Relaxed surfaces of TaNiB (P-62m)

Miller indices refer to the conventional cell with roughly a = 6.0 Å, c = 3.2 Å. A slab's termination, or an adsorbate's site, needn't be the most stable one. Unless it was free, the lattice is the bulk crystal's, which may come from another functional.

A (11-21) slab (15 B, 15 Ni and 15 Ta atoms), relaxed in r2SCAN with the first 15 atoms held:
45
Lattice="6.727 0 0 -0.9601 6.6581 0 0 0 24.7572" pbc="T T F"
Ta 3.454 0.803 10.545
Ta 0.302 3.533 10.545
B 5.767 1.48 10.742
B 0.642 5.919 10.742
Ni 2.57 2.967 11.827
B 4.006 4.625 11.836
Ta 0.892 1.03 12.23
Ni 5.132 0.083 12.388
Ni -0.65 5.091 12.388
Ta 5.057 2.653 12.734
Ta 1.904 5.383 12.734
B 3.205 1.111 12.93
B 0.642 3.33 12.93
Ni 4.172 4.816 14.015
B 5.608 6.475 14.025
B 0.831 0.96 7.644
Ni 5.215 6.021 7.583
Ta 3.518 4.062 7.918
Ni 2.827 1.42 8.077
Ni 1.002 3 8.077
Ta 5.428 1.684 8.383
Ta 0.892 5.613 8.383
B 5.79 4.02 8.47
B 3.153 6.304 8.47
B 2.456 2.835 9.565
Ni 0.998 1.153 9.743
Ta 5.063 5.845 10.007
Ni 4.493 3.267 10.235
Ni 2.593 4.914 10.235
Ta 2.489 2.873 14.443
Ni 1.902 0.291 14.581
Ni 0.016 1.924 14.581
Ta 4.485 0.583 14.881
Ta -0.063 4.522 14.881
B 4.832 2.975 15.093
B 2.255 5.207 15.093
B 1.436 1.658 16.321
Ni 0.024 0.028 16.396
Ta 4.124 4.762 16.642
Ni 3.495 2.108 16.72
Ni 1.587 3.76 16.72
Ta 6.015 2.49 17.026
Ta 1.606 6.309 17.026
B 4.751 0.397 17.195
B -0.285 4.759 17.195

A (20-21) slab (36 B, 36 Ni and 36 Ta atoms), relaxed in r2SCAN:
108
Lattice="5.8714 0 0 0 16.6096 0 0 0 26.9608" pbc="T T F"
Ni 1.407 0.119 7.746
B 3.038 3.695 8.218
Ta 4.086 5.776 8.197
B 0.065 11.975 8.219
Ta 1.128 14.079 8.196
Ta 3.486 1.278 8.546
B 5.794 1.298 8.461
Ni 5.099 3.381 8.541
Ni 2.164 7.582 8.53
Ta 0.512 9.55 8.547
Ni 2.139 11.669 8.543
Ni 5.101 15.873 8.529
B 2.808 9.608 8.582
B 2.989 15.509 8.704
Ta 1.279 5.146 8.798
B 0.044 7.171 8.791
Ta 4.197 13.452 8.789
Ni 1.428 2.543 9.197
Ni 4.338 10.877 9.258
Ta 4.171 8.303 9.97
Ta 1.218 0.004 10.125
B 2.948 6.222 10.15
B 5.862 14.522 10.165
B 0.028 3.889 10.42
B 2.945 12.213 10.432
Ni 5.195 1.841 10.488
Ta 3.468 3.882 10.51
Ni 5.156 5.945 10.508
Ni 2.238 10.177 10.524
Ta 0.523 12.189 10.51
Ni 2.198 14.269 10.505
B 2.979 1.541 10.811
Ta 1.205 7.753 10.843
B 0.035 9.846 10.793
Ta 4.127 16.047 10.852
Ni 1.462 5.131 11.418
Ni 4.386 13.447 11.422
Ta 1.224 2.609 12.088
B 2.949 8.823 12.111
Ta 4.151 10.906 12.077
B 5.864 0.515 12.155
Ni 5.135 8.551 12.439
Ni 2.205 0.256 12.5
Ni 5.154 4.418 12.49
Ta 3.46 6.499 12.469
B 5.858 6.47 12.477
Ni 2.21 12.738 12.501
Ta 0.514 14.796 12.499
B 2.905 14.797 12.501
B 2.957 4.155 12.829
B 0.01 12.457 12.831
Ta 4.156 2.046 12.857
Ta 1.209 10.355 12.86
Ni 1.447 7.789 13.467
Ni 4.382 16.09 13.494
B 0.021 3.115 14.132
Ta 1.22 5.223 14.103
B 2.946 11.422 14.13
Ta 4.145 13.524 14.101
Ta 0.524 0.771 14.492
B 2.922 0.8 14.484
Ni 2.219 2.852 14.47
Ni 5.14 7.013 14.461
Ta 3.45 9.084 14.462
B 5.84 9.083 14.46
Ni 5.146 11.141 14.46
Ni 2.2 15.329 14.522
B 2.928 6.754 14.806
B 0.013 15.057 14.85
Ta 4.16 4.661 14.872
Ta 1.216 12.973 14.884
Ni 4.398 2.139 15.543
Ni 1.451 10.432 15.539
B 0.043 5.728 16.15
Ta 1.192 7.833 16.109
Ta 4.141 16.126 16.117
B 2.97 14.033 16.168
Ni 5.173 13.703 16.437
Ni 2.22 1.325 16.453
Ta 0.532 3.388 16.451
B 2.964 3.381 16.541
Ni 2.259 5.429 16.473
Ni 5.133 9.611 16.456
B 0.009 11.666 16.529
Ta 3.459 11.691 16.451
B 0.012 1.047 16.81
Ta 4.154 7.266 16.835
B 2.927 9.358 16.796
Ta 1.235 15.576 16.991
Ni 1.402 13.002 17.702
Ni 4.364 4.727 17.764
B 2.98 0.099 18.17
Ta 4.215 2.124 18.163
Ta 1.261 10.428 18.172
B 0.053 8.371 18.257
Ni 2.163 3.888 18.42
Ta 0.551 5.992 18.415
Ni 2.165 8.006 18.432
Ni 5.075 12.21 18.418
Ta 3.447 14.329 18.414
B 5.743 14.271 18.379
Ni 5.1 16.297 18.431
B 2.859 5.971 18.499
B 0.102 3.575 18.742
B 3 11.904 18.742
Ta 1.151 1.493 18.764
Ta 4.064 9.8 18.764
Ni 4.343 7.151 19.215

A (30-31) slab (21 B, 21 Ni and 21 Ta atoms), relaxed in r2SCAN with the first 23 atoms held:
63
Lattice="5.8714 0 0 2.9357 11.0843 0 0 0 25.0957" pbc="T T F"
Ta 1.204 3.419 10.809
Ni 5.144 5.256 10.829
B 5.871 1.362 11.215
B 2.936 5.057 11.215
Ni 7.327 8.752 11.215
Ni 2.208 1.163 11.601
Ta 4.14 3 11.621
Ta 3.464 10.21 11.968
B 5.871 10.21 11.968
Ta 7.075 6.337 12.315
Ni 5.144 8.174 12.335
Ni 4.391 0.585 12.721
B 5.871 4.279 12.721
B 2.936 7.974 12.721
Ni 2.208 4.08 13.108
Ta 4.14 5.917 13.127
B 2.936 2.043 13.474
Ta 6.399 2.043 13.474
Ni 2.208 0.007 13.841
Ta 7.075 9.254 13.821
Ni 4.391 3.502 14.227
B 5.871 7.197 14.227
B 2.936 10.891 14.227
Ta 3.358 1.284 7.607
B 5.577 1.315 7.749
Ta 4.052 8.712 7.903
Ni 8.032 10.439 7.916
B 5.906 10.179 8.24
Ni 1.404 2.912 8.305
B 3.013 6.693 8.276
Ta 7.106 8.187 8.634
Ni 5.07 6.419 8.654
Ta 3.407 4.401 8.994
B 5.786 4.402 9.028
Ta 1.228 0.489 9.207
Ni 5.097 2.483 9.287
Ni 7.275 5.755 9.471
B 2.978 2.146 9.705
B 2.934 9.528 9.746
Ta 4.152 0.108 10.134
Ni 5.146 9.337 10.133
Ta 3.444 7.297 10.503
B 5.862 7.288 10.454
Ni 2.247 6.943 14.58
Ta 4.141 8.849 14.628
Ta 6.374 4.952 14.934
B 2.943 4.949 14.998
Ni 2.187 2.929 15.26
Ta 4.135 1.041 15.372
B 5.904 2.701 15.697
B 5.909 10.121 15.781
Ni 4.352 6.515 15.963
Ni 8.035 9.866 16.106
Ta 1.243 0.63 16.219
Ta 6.418 7.854 16.4
B 2.845 7.851 16.488
Ta 4.194 4.044 16.816
Ni 2.157 5.797 16.772
Ni 4.344 9.123 16.986
B 2.902 2.121 17.099
B 5.955 5.564 17.142
Ni 5.083 1.808 17.505
Ta 1.178 3.524 17.532

A (30-31) slab (42 B, 42 Ni and 42 Ta atoms), relaxed in r2SCAN:
126
Lattice="5.8714 0 0 0 22.1686 0 0 0 25.4425" pbc="T T F"
Ta 3.384 1.274 7.605
B 5.607 1.328 7.735
Ta 4.114 8.718 7.922
Ni 2.152 10.442 7.93
Ta 1.141 19.795 7.91
Ni 5.116 21.531 7.927
B 2.993 21.252 8.246
Ni 1.417 2.88 8.288
B 3.004 6.69 8.295
B 5.835 10.127 8.344
B 0.114 17.763 8.298
Ni 4.367 14.207 8.452
Ta 1.253 8.213 8.623
Ta 4.208 19.259 8.625
Ni 5.078 6.434 8.654
Ni 2.174 17.525 8.67
B 2.865 15.473 8.942
Ta 3.417 4.412 9.006
B 5.769 4.419 9.065
Ta 0.569 15.473 9.051
Ta 1.245 0.478 9.198
Ta 4.19 11.615 9.206
Ni 5.106 2.481 9.287
Ni 2.185 13.463 9.332
Ni 1.4 5.754 9.474
Ni 4.373 16.804 9.451
B 2.993 2.143 9.697
B 0.057 13.209 9.656
B 2.975 9.548 9.753
B 0.019 20.605 9.758
Ta 4.165 0.098 10.145
Ta 1.211 11.202 10.062
Ni 2.224 20.421 10.149
Ni 5.124 9.342 10.205
B 5.859 7.33 10.433
B 2.944 18.374 10.439
Ta 3.45 7.306 10.517
Ta 0.538 18.375 10.519
Ta 1.205 3.408 10.788
Ta 4.163 14.48 10.808
Ni 5.165 5.342 10.883
Ni 2.271 16.383 10.87
B 0.017 1.363 11.198
B 2.976 5.053 11.224
Ni 1.455 8.725 11.187
B 2.974 12.426 11.193
B 0.066 16.126 11.241
Ni 4.4 19.776 11.181
Ni 2.209 1.161 11.576
Ta 4.157 3 11.614
Ni 5.14 12.229 11.572
Ta 1.226 14.061 11.619
B 0.006 10.21 11.988
Ta 3.452 10.224 11.984
Ta 0.531 21.313 11.986
B 2.933 21.297 11.986
Ta 1.208 6.335 12.261
Ta 4.175 17.409 12.272
Ni 5.141 8.182 12.386
Ni 2.231 19.272 12.367
Ni 4.379 0.589 12.742
B 5.87 4.276 12.702
B 2.935 7.978 12.74
Ni 1.444 11.665 12.701
B 2.947 15.356 12.709
B 0.011 19.066 12.733
Ni 2.206 4.072 13.056
Ni 5.167 15.15 13.075
Ta 4.144 5.919 13.181
Ta 1.239 17.013 13.17
Ta 0.516 2.029 13.459
B 2.942 2.044 13.455
Ta 3.467 13.109 13.456
B 5.869 13.125 13.457
Ta 1.222 9.254 13.828
Ta 4.162 20.362 13.823
Ni 2.204 0.024 13.87
Ni 5.144 11.093 13.866
B 0.041 7.2 14.219
B 2.953 10.891 14.245
B 3.002 18.296 14.202
B 0.038 21.996 14.249
Ni 4.391 3.529 14.256
Ni 1.464 14.646 14.261
Ni 2.229 6.912 14.559
Ni 5.206 18.039 14.572
Ta 1.227 19.942 14.635
Ta 4.141 8.846 14.654
Ta 0.514 4.948 14.926
Ta 3.474 16.047 14.924
B 2.924 4.924 15.01
B 0.009 16.048 15.004
Ni 2.188 2.912 15.238
Ta 1.23 12.156 15.298
Ni 5.16 14.001 15.294
Ta 4.147 1.051 15.381
B 0.04 2.705 15.69
B 0.057 10.11 15.746
B 2.955 13.817 15.685
B 2.993 21.213 15.787
Ni 4.336 6.499 15.968
Ni 1.437 17.619 15.991
Ni 5.12 20.959 16.111
Ta 1.255 0.638 16.236
Ni 2.171 9.773 16.155
Ta 4.181 11.775 16.245
Ta 0.482 7.842 16.437
B 2.833 7.834 16.378
Ta 3.504 18.949 16.391
B 5.801 18.95 16.501
Ta 4.188 4.041 16.819
Ni 2.142 5.82 16.788
Ta 1.272 15.163 16.817
Ni 5.109 16.897 16.772
Ni 1.431 20.215 16.99
B 2.899 2.127 17.099
B 0.068 5.564 17.148
B 3.05 16.659 17.144
Ni 4.353 9.374 17.154
B 0.057 13.171 17.197
Ni 5.087 1.811 17.513
Ta 1.178 3.535 17.52
Ni 2.181 12.891 17.515
Ta 4.077 14.627 17.533
B 2.671 10.925 17.708
Ta 0.449 10.979 17.837
